Relaxed surfaces of Y8As3S4 (C2/m)

Miller indices refer to the conventional cell with roughly a = 11.3 Å, b = 11.3 Å, c = 8.0 Å, beta = 134.8°. A slab's termination, or an adsorbate's site, needn't be the most stable one. Unless it was free, the lattice is the bulk crystal's, which may come from another functional.

A (010) slab (6 As, 8 S and 16 Y atoms), relaxed in RPBE with the first 15 atoms held:
30
Lattice="8.0234 0 0 -0.0294 8.0496 0 0 0 23.8677" pbc="T T F"
As 0 0 6.105
S 3.997 4.025 6.233
S -0.015 4.025 6.375
Y 6.038 2.044 6.502
Y 1.956 6.006 6.502
Y 1.95 2.063 6.584
Y 6.045 5.986 6.584
Y 0 0 9.248
S 1.999 2.012 9.243
As 6.01 2.012 9.243
Y -0.015 4.025 9.202
Y 3.997 4.025 9.237
As 1.984 6.037 9.243
S 5.996 6.037 9.243
Y 4.012 0 9.283
S 0 0 12.044
S 4.012 0 12.04
Y 2.015 1.948 12.018
Y 5.979 6.101 12.018
Y 6.021 1.977 12.095
As 3.997 4.025 12.064
Y 1.973 6.072 12.095
Y -0.015 4.025 14.577
Y 0 0 14.708
Y 4.012 0 14.726
Y 3.997 4.025 14.794
S 1.989 2.005 14.888
S 6.005 6.044 14.888
As 6.029 2.013 15.177
As 1.965 6.037 15.177

A (010) slab with N added as an adsorbate (6 As, 1 N, 8 S and 16 Y atoms), relaxed in RPBE with the first 15 atoms held:
31
Lattice="8.0234 0 0 -0.0294 8.0496 0 0 0 23.8677" pbc="T T F"
As 6.029 2.014 6.174
As 1.965 6.036 6.174
S 1.989 2.005 6.438
S 6.005 6.045 6.438
Y 3.997 4.025 6.548
Y 0 0 6.622
Y 4.012 0 6.6
Y -0.015 4.025 6.76
S 0 0 9.283
S 4.012 0 9.283
Y 2.025 1.963 9.283
Y 6.009 1.992 9.283
As 3.997 4.025 9.283
Y 1.985 6.057 9.283
Y 5.969 6.087 9.283
S 1.991 2.017 12.049
As 6.011 2.01 12.123
Y -0.007 4.017 12.129
Y 4.011 4.041 12.122
As 1.987 6.037 12.121
S 6.014 6.018 12.064
Y 7.977 8.034 12.111
Y 4.007 0.005 12.201
N 3.803 0.215 14.643
Y 2.086 1.904 14.697
Y 6.176 5.864 14.711
Y 5.65 1.663 14.836
Y 2.306 6.412 14.835
S 0.043 3.967 14.926
S 4.026 4.036 15.102
As 7.972 8.027 15.234

A (010) slab (6 As, 8 S and 16 Y atoms), relaxed in RPBE with the first 15 atoms held:
30
Lattice="8.0234 0 0 -0.0294 8.0496 0 0 0 23.8677" pbc="T T F"
As 6.029 2.014 6.174
As 1.965 6.036 6.174
S 1.989 2.005 6.438
S 6.005 6.045 6.438
Y 3.997 4.025 6.548
Y 0 0 6.622
Y 4.012 0 6.6
Y -0.015 4.025 6.76
S 0 0 9.283
S 4.012 0 9.283
Y 2.025 1.963 9.283
Y 6.009 1.992 9.283
As 3.997 4.025 9.283
Y 1.985 6.057 9.283
Y 5.969 6.087 9.283
S 1.99 2.019 12.05
Y 0 0.002 12.133
Y 4.012 0.001 12.122
As 6.016 2.017 12.09
Y -0.014 4.025 12.064
Y 3.996 4.025 12.139
As 1.978 6.035 12.089
S 6.004 6.033 12.05
Y 1.946 2.069 14.721
Y 6.047 5.985 14.72
Y 6.043 2.051 14.831
Y 1.952 6.003 14.829
S -0.014 4.027 14.927
S 3.997 4.027 15.11
As 0 0.001 15.24

A (001) slab (6 As, 8 S and 16 Y atoms), relaxed in RPBE with the first 15 atoms held:
30
Lattice="8.0309 0 0 -0.0181 8.0309 0 0 0 23.9067" pbc="T T F"
Y 4.002 4.011 10.537
Y 0.017 0.017 10.564
Y 3.994 0.035 10.551
S 2.01 2.014 10.551
As 6.025 2.014 10.551
Y 0.026 3.994 10.551
As 2.001 6.03 10.551
Y 2.005 2.009 13.343
S 0.013 0.013 13.397
S 4.029 0.013 13.397
Y 6.036 2.017 13.397
S 0.004 4.029 13.397
As 4.02 4.029 13.397
Y 2.004 6.04 13.397
Y 6.034 6.048 13.451
As 8.007 8.025 7.445
S 4.016 4.025 7.55
S 4.023 0.006 7.635
S -0.003 4.023 7.635
Y 6.031 2.011 7.834
Y 1.998 6.035 7.834
Y 2.002 2.006 7.888
Y 6.02 6.034 8.052
Y 4.055 4.064 16.147
Y 8.003 4.07 16.067
Y 4.052 8.012 16.067
Y 8.01 8.028 16.072
S 6.035 6.049 16.217
As 6.044 2.019 16.547
As 2.005 6.049 16.547

A (001) slab (6 As, 8 S and 16 Y atoms), relaxed in RPBE with the first 15 atoms held:
30
Lattice="8.0309 0 0 -0.0181 8.0309 0 0 0 23.9067" pbc="T T F"
As 6.044 2.019 6.11
As 2.005 6.049 6.11
S 6.035 6.049 6.44
Y 4.055 4.064 6.509
Y 8.003 4.07 6.589
Y 4.052 8.012 6.589
Y 8.01 8.028 6.585
Y 6.034 6.048 9.206
S 0.013 0.013 9.26
S 4.029 0.013 9.26
Y 2.005 2.009 9.314
Y 6.036 2.017 9.26
S 0.004 4.029 9.26
As 4.02 4.029 9.26
Y 2.004 6.04 9.26
S 2.011 2.016 12.049
Y 0.028 0.028 12.088
Y 3.988 0.043 12.061
As 6.027 2.015 12.078
Y 0.034 3.988 12.061
Y 3.993 4.002 12.108
As 2.001 6.032 12.078
Y 6.023 6.037 14.563
Y 2.003 2.008 14.719
Y 6.032 2.012 14.792
Y 1.999 6.036 14.792
S 4.025 0.007 14.986
S -0.002 4.025 14.986
S 4.017 4.026 15.07
As 8.009 8.027 15.186

A (001) slab with N added as an adsorbate (6 As, 1 N, 8 S and 16 Y atoms), relaxed in RPBE with the first 15 atoms held:
31
Lattice="8.0309 0 0 -0.0181 8.0309 0 0 0 23.9067" pbc="T T F"
As 8.007 8.025 6.195
S 4.016 4.025 6.3
S 4.023 0.006 6.385
S -0.003 4.023 6.385
Y 2.002 2.006 6.638
Y 6.031 2.011 6.584
Y 1.998 6.035 6.584
Y 6.02 6.034 6.802
Y 0.017 0.017 9.314
Y 3.994 0.035 9.301
S 2.01 2.014 9.301
As 6.025 2.014 9.301
Y 0.026 3.994 9.301
Y 4.002 4.011 9.287
As 2.001 6.03 9.301
S 0 0.001 12.09
S 4.015 0.026 12.13
Y 6.031 2.014 12.14
S 0.016 4.016 12.13
As 4.033 4.044 12.127
Y 1.998 6.036 12.14
Y 6.041 6.057 12.065
Y 1.992 1.998 12.167
N 1.792 1.797 14.563
Y 0.106 0.109 14.756
Y 3.648 0.381 14.779
Y 0.373 3.648 14.78
Y 4.249 4.261 14.849
S 6.112 6.134 14.824
As 6.029 2.047 15.259
As 2.03 6.035 15.259

A (001) slab with N added as an adsorbate (6 As, 1 N, 8 S and 16 Y atoms), relaxed in RPBE with the first 15 atoms held:
31
Lattice="8.0309 0 0 -0.0181 8.0309 0 0 0 23.9067" pbc="T T F"
As 8.007 8.025 6.195
S 4.016 4.025 6.3
S 4.023 0.006 6.385
S -0.003 4.023 6.385
Y 2.002 2.006 6.638
Y 6.031 2.011 6.584
Y 1.998 6.035 6.584
Y 6.02 6.034 6.802
Y 0.017 0.017 9.314
Y 3.994 0.035 9.301
S 2.01 2.014 9.301
As 6.025 2.014 9.301
Y 0.026 3.994 9.301
Y 4.002 4.011 9.287
As 2.001 6.03 9.301
S 0.028 0.028 12.144
Y 6.034 2.009 12.144
As 4.027 4.036 12.142
S 8.019 4.037 12.089
Y 1.996 6.039 12.144
Y 6.041 6.055 12.104
S 4.019 8.028 12.089
Y 2.011 2.015 12.202
N 1.991 1.995 14.565
Y 7.976 4.08 14.743
Y 4.063 7.985 14.743
Y 0.35 0.351 14.818
S 6.1 6.114 14.846
Y 3.613 3.621 14.862
As 6.029 2.02 15.256
As 2.006 6.033 15.256

A (001) slab (6 As, 8 S and 16 Y atoms), relaxed in RPBE with the first 15 atoms held:
30
Lattice="8.0309 0 0 -0.0181 8.0309 0 0 0 23.9067" pbc="T T F"
As 8.007 8.025 6.195
S 4.016 4.025 6.3
S 4.023 0.006 6.385
S -0.003 4.023 6.385
Y 2.002 2.006 6.638
Y 6.031 2.011 6.584
Y 1.998 6.035 6.584
Y 6.02 6.034 6.802
Y 0.017 0.017 9.314
Y 3.994 0.035 9.301
S 2.01 2.014 9.301
As 6.025 2.014 9.301
Y 0.026 3.994 9.301
Y 4.002 4.011 9.287
As 2.001 6.03 9.301
Y 6.032 6.046 12.036
S 0 0 12.082
S 4.034 0.004 12.071
Y 1.995 1.999 12.104
S -0.004 4.034 12.072
As 4.02 4.029 12.1
Y 6.044 2.004 12.166
Y 1.991 6.048 12.166
Y 4.06 4.069 14.847
Y 7.993 4.078 14.751
Y 4.059 8.004 14.751
Y 7.999 8.017 14.764
S 6.033 6.047 14.86
As 6.044 2.017 15.267
As 2.003 6.049 15.267
